Relaxed structures: Fm-3m NaI(100) on P-1 Ca2V2O7(101)

5 cells of NaI(100) on 2 of Ca2V2O7(101), with [031] along [1-1-1]; the film is strained by +2.2% and −4.0% in the plane and +0.7% along its normal. The learned potential PET-MAD placed the film on the substrate, for up to three pairs of terminations. DFT then relaxed up to 6 Å on each side of the interface, with the rest of the substrate held and the rest of the film rigid, and the same atoms of each slab alone.

The strained slab of Fm-3m NaI(100) alone (30 I and 30 Na atoms), relaxed in r2SCAN+rVV10:
60
Lattice="6.5908 7.2178 0 -7.2397 7.2178 0 0 0 30.24" pbc="T T F"
I 3.645 4.973 7.047
I -4.781 7.859 7.043
I 0.617 10.741 7.047
I -1.762 2.091 7.059
I -0.569 6.42 7.054
Na 0.937 3.538 7.234
Na -3.268 4.958 7.236
Na 2.135 7.857 7.235
Na -2.084 9.301 7.238
Na -0.889 13.625 7.233
Na -1.754 2.081 10.272
I 0.944 3.53 10.344
I -3.273 4.97 10.345
Na 3.644 4.973 10.263
Na -0.574 6.413 10.266
Na -4.783 7.856 10.263
I 2.131 7.861 10.344
I -2.087 9.304 10.344
Na 0.615 10.744 10.264
I -0.892 13.634 10.338
I -1.761 2.082 13.513
Na 0.94 3.526 13.513
Na -3.274 4.969 13.513
I 3.642 4.969 13.513
I -0.572 6.413 13.513
I -4.787 7.856 13.513
Na 2.129 7.856 13.513
Na -2.085 9.3 13.513
I 0.616 10.743 13.513
Na -0.897 13.631 13.513
Na -1.761 2.082 16.727
I 0.94 3.526 16.727
I -3.274 4.969 16.727
Na 3.642 4.969 16.727
Na -0.572 6.413 16.727
Na -4.787 7.856 16.727
I 2.129 7.856 16.727
I -2.085 9.3 16.727
Na 0.616 10.743 16.727
I -0.897 13.631 16.727
I -1.758 2.086 19.894
I 3.644 4.973 19.894
I -0.57 6.416 19.894
I -4.784 7.86 19.894
I 0.619 10.747 19.894
Na 0.947 3.53 19.967
Na -3.267 4.973 19.967
Na 2.135 7.861 19.967
Na -2.079 9.304 19.967
Na -0.891 13.635 19.967
Na -1.755 2.086 23.003
Na 3.648 4.973 23.003
Na -0.566 6.417 23.003
Na -4.78 7.861 23.003
Na 0.622 10.748 23.003
I 0.947 3.529 23.197
I -3.267 4.973 23.197
I 2.135 7.86 23.197
I -2.079 9.303 23.197
I -0.891 13.634 23.197
